Relaxed surfaces of AlAuCu (I4mm)

Miller indices refer to the conventional cell with roughly a = 3.1 Å, c = 8.3 Å. A slab's termination, or an adsorbate's site, needn't be the most stable one. Unless it was free, the lattice is the bulk crystal's, which may come from another functional.

A (110) slab (4 Al, 4 Au and 4 Cu atoms), relaxed in r2SCAN with the first 6 atoms held:
12
Lattice="4.5506 0 0 -2.2753 4.1606 0 0 0 21.0458" pbc="T T F"
Au 0 2.722 5.785
Al 2.275 4.134 5.818
Cu 2.275 1.253 5.87
Cu 0 1.251 8.135
Au 2.275 2.725 8.135
Al 0 4.154 8.135
Cu 2.275 1.262 10.433
Au 0 2.735 10.392
Al 2.275 4.146 10.463
Cu 0 1.274 12.688
Al 0 4.136 12.733
Au 2.275 2.731 12.79

A (110) slab with H added as an adsorbate (12 Al, 12 Au, 12 Cu and 1 H atoms), relaxed in r2SCAN with the first 18 atoms held:
37
Lattice="-6.8258 4.1606 0 -6.8258 -4.1606 0 0 0 21.0458" pbc="T T F"
Au -6.826 -1.439 5.785
Al -9.101 -0.027 5.818
Al -4.551 -0.027 5.818
Au -9.101 2.722 5.785
Au -4.551 2.722 5.785
Al -6.826 4.134 5.818
Cu -11.376 1.253 5.87
Cu -6.826 1.253 5.87
Cu -2.275 1.253 5.87
Cu -6.826 -2.91 8.135
Au -9.101 -1.435 8.135
Au -4.551 -1.435 8.135
Al -11.376 -0.007 8.135
Al -6.826 -0.007 8.135
Al -2.275 -0.007 8.135
Cu -9.101 1.251 8.135
Cu -4.551 1.251 8.135
Au -6.826 2.725 8.135
Au -6.788 -1.441 10.361
Al -9.085 -0.033 10.425
Cu -11.344 1.245 10.394
Cu -2.235 1.271 10.408
Au -9.094 2.748 10.371
Au -4.545 2.712 10.414
Al -4.533 0.005 10.466
Cu -6.835 1.261 10.461
Al -6.806 4.13 10.471
Cu -8.983 1.265 12.607
Cu -6.764 -2.843 12.681
Au -4.448 -1.462 12.733
Al -6.767 -0.143 12.709
Al -11.28 0.019 12.706
Al -2.215 -0.004 12.705
Cu -4.521 1.256 12.733
Au -9.068 -1.437 12.773
Au -6.759 2.843 12.853
H -5.963 1.393 13.678

A (110) slab with H added as an adsorbate (12 Al, 12 Au, 12 Cu and 1 H atoms), relaxed in r2SCAN with the first 18 atoms held:
37
Lattice="-6.8258 4.1606 0 -6.8258 -4.1606 0 0 0 21.0458" pbc="T T F"
Au -6.826 -1.439 5.785
Al -9.101 -0.027 5.818
Al -4.551 -0.027 5.818
Au -9.101 2.722 5.785
Au -4.551 2.722 5.785
Al -6.826 4.134 5.818
Cu -11.376 1.253 5.87
Cu -6.826 1.253 5.87
Cu -2.275 1.253 5.87
Cu -6.826 -2.91 8.135
Au -9.101 -1.435 8.135
Au -4.551 -1.435 8.135
Al -11.376 -0.007 8.135
Al -6.826 -0.007 8.135
Al -2.275 -0.007 8.135
Cu -9.101 1.251 8.135
Cu -4.551 1.251 8.135
Au -6.826 2.725 8.135
Au -6.861 -1.436 10.349
Cu -6.78 1.246 10.415
Cu -2.288 1.244 10.433
Au -9.069 2.716 10.39
Au -4.519 2.745 10.361
Al -6.811 4.146 10.425
Al -4.539 -0.064 10.471
Al -9.091 0.008 10.487
Cu -11.374 1.287 10.466
Cu -6.731 -2.901 12.642
Cu -4.438 1.261 12.631
Al -11.293 -0.06 12.72
Al -6.731 -0.058 12.691
Al -2.15 -0.005 12.709
Cu -9.012 1.27 12.743
Au -6.703 2.712 12.704
Au -9.017 -1.436 12.782
Au -4.524 -1.444 12.878
H -2.767 -1.572 13.657

A (110) slab with H added as an adsorbate (12 Al, 12 Au, 12 Cu and 1 H atoms), relaxed in r2SCAN with the first 18 atoms held:
37
Lattice="-6.8258 4.1606 0 -6.8258 -4.1606 0 0 0 21.0458" pbc="T T F"
Au -6.826 -1.439 5.785
Al -9.101 -0.027 5.818
Al -4.551 -0.027 5.818
Au -9.101 2.722 5.785
Au -4.551 2.722 5.785
Al -6.826 4.134 5.818
Cu -11.376 1.253 5.87
Cu -6.826 1.253 5.87
Cu -2.275 1.253 5.87
Cu -6.826 -2.91 8.135
Au -9.101 -1.435 8.135
Au -4.551 -1.435 8.135
Al -11.376 -0.007 8.135
Al -6.826 -0.007 8.135
Al -2.275 -0.007 8.135
Cu -9.101 1.251 8.135
Cu -4.551 1.251 8.135
Au -6.826 2.725 8.135
Au -11.223 -1.428 10.354
Au -6.68 -1.435 10.405
Al -13.471 -0.016 10.399
Al -8.932 -0.012 10.431
Al -4.395 -0.029 10.402
Cu -11.177 1.263 10.401
Cu -2.089 1.252 10.44
Au -8.924 2.744 10.409
Cu -6.646 1.256 10.456
Cu -4.664 1.249 12.616
Cu -9.206 1.271 12.638
Cu -6.955 -2.902 12.67
Au -9.189 -1.421 12.742
Al -11.422 -0.036 12.683
Al -2.484 -0.018 12.674
Au -4.659 -1.472 12.757
Al -6.926 -0.046 12.755
Au -6.851 2.647 12.818
H -0.817 -0.025 13.581

A (110) slab with CO added as an adsorbate (12 Al, 12 Au, 1 C, 12 Cu and 1 O atoms), relaxed in r2SCAN with the first 18 atoms held:
38
Lattice="-6.8258 4.1606 0 -6.8258 -4.1606 0 0 0 21.0458" pbc="T T F"
Au -6.826 -1.439 5.785
Al -9.101 -0.027 5.818
Al -4.551 -0.027 5.818
Au -9.101 2.722 5.785
Au -4.551 2.722 5.785
Al -6.826 4.134 5.818
Cu -11.376 1.253 5.87
Cu -6.826 1.253 5.87
Cu -2.275 1.253 5.87
Cu -6.826 -2.91 8.135
Au -9.101 -1.435 8.135
Au -4.551 -1.435 8.135
Al -11.376 -0.007 8.135
Al -6.826 -0.007 8.135
Al -2.275 -0.007 8.135
Cu -9.101 1.251 8.135
Cu -4.551 1.251 8.135
Au -6.826 2.725 8.135
Al -9.097 -0.011 10.409
Al -4.573 -0.01 10.409
Cu -11.356 1.266 10.409
Cu -6.835 1.251 10.376
Cu -2.313 1.267 10.408
Au -9.083 2.741 10.352
Au -4.589 2.741 10.352
Al -6.835 -4.139 10.535
Au -6.835 -1.475 10.502
Cu -9.131 1.283 12.647
Cu -4.537 1.283 12.647
Au -9.121 -1.404 12.695
Au -4.546 -1.403 12.695
Al -11.371 -0.057 12.671
Al -2.297 -0.056 12.67
Al -6.834 0.078 12.675
Au -6.834 2.714 12.754
Cu -6.833 -2.909 12.944
C -6.837 -2.528 14.767
O -6.843 -2.4 15.896

A (110) slab with CO added as an adsorbate (12 Al, 12 Au, 1 C, 12 Cu and 1 O atoms), relaxed in r2SCAN with the first 18 atoms held:
38
Lattice="-6.8258 4.1606 0 -6.8258 -4.1606 0 0 0 21.0458" pbc="T T F"
Au -6.826 -1.439 5.785
Al -9.101 -0.027 5.818
Al -4.551 -0.027 5.818
Au -9.101 2.722 5.785
Au -4.551 2.722 5.785
Al -6.826 4.134 5.818
Cu -11.376 1.253 5.87
Cu -6.826 1.253 5.87
Cu -2.275 1.253 5.87
Cu -6.826 -2.91 8.135
Au -9.101 -1.435 8.135
Au -4.551 -1.435 8.135
Al -11.376 -0.007 8.135
Al -6.826 -0.007 8.135
Al -2.275 -0.007 8.135
Cu -9.101 1.251 8.135
Cu -4.551 1.251 8.135
Au -6.826 2.725 8.135
Au -6.826 -1.421 10.439
Al -9.097 -0.017 10.411
Al -4.555 -0.017 10.411
Cu -11.377 1.247 10.401
Cu -2.275 1.247 10.401
Au -9.104 2.729 10.373
Au -4.547 2.729 10.373
Cu -6.826 1.252 10.502
Al -6.826 4.133 10.466
Cu -9.093 1.255 12.63
Cu -4.559 1.255 12.63
Cu -6.826 -2.92 12.691
Au -9.103 -1.442 12.707
Au -4.548 -1.442 12.707
Al -11.384 -0.036 12.701
Al -2.268 -0.036 12.701
Au -6.826 2.713 12.821
Al -6.826 -0.023 12.938
C -6.826 -0.228 14.975
O -6.826 -0.323 16.106

A (110) slab (12 Al, 12 Au and 12 Cu atoms), relaxed in r2SCAN with the first 18 atoms held:
36
Lattice="-6.8258 4.1606 0 -6.8258 -4.1606 0 0 0 21.0458" pbc="T T F"
Au -6.826 -1.439 5.785
Al -9.101 -0.027 5.818
Al -4.551 -0.027 5.818
Au -9.101 2.722 5.785
Au -4.551 2.722 5.785
Al -6.826 4.134 5.818
Cu -11.376 1.253 5.87
Cu -6.826 1.253 5.87
Cu -2.275 1.253 5.87
Cu -6.826 -2.91 8.135
Au -9.101 -1.435 8.135
Au -4.551 -1.435 8.135
Al -11.376 -0.007 8.135
Al -6.826 -0.007 8.135
Al -2.275 -0.007 8.135
Cu -9.101 1.251 8.135
Cu -4.551 1.251 8.135
Au -6.826 2.725 8.135
Au -6.82 -1.433 10.383
Al -9.095 -0.02 10.446
Al -4.545 -0.02 10.446
Cu -11.369 1.259 10.426
Cu -6.82 1.258 10.426
Cu -2.271 1.259 10.425
Au -9.095 2.73 10.384
Au -4.544 2.73 10.384
Al -6.82 4.142 10.446
Cu -6.812 -2.897 12.667
Al -11.364 -0.027 12.723
Al -6.813 -0.028 12.723
Al -2.261 -0.027 12.723
Cu -9.087 1.262 12.667
Cu -4.537 1.262 12.667
Au -9.088 -1.435 12.766
Au -4.537 -1.435 12.766
Au -6.813 2.725 12.765
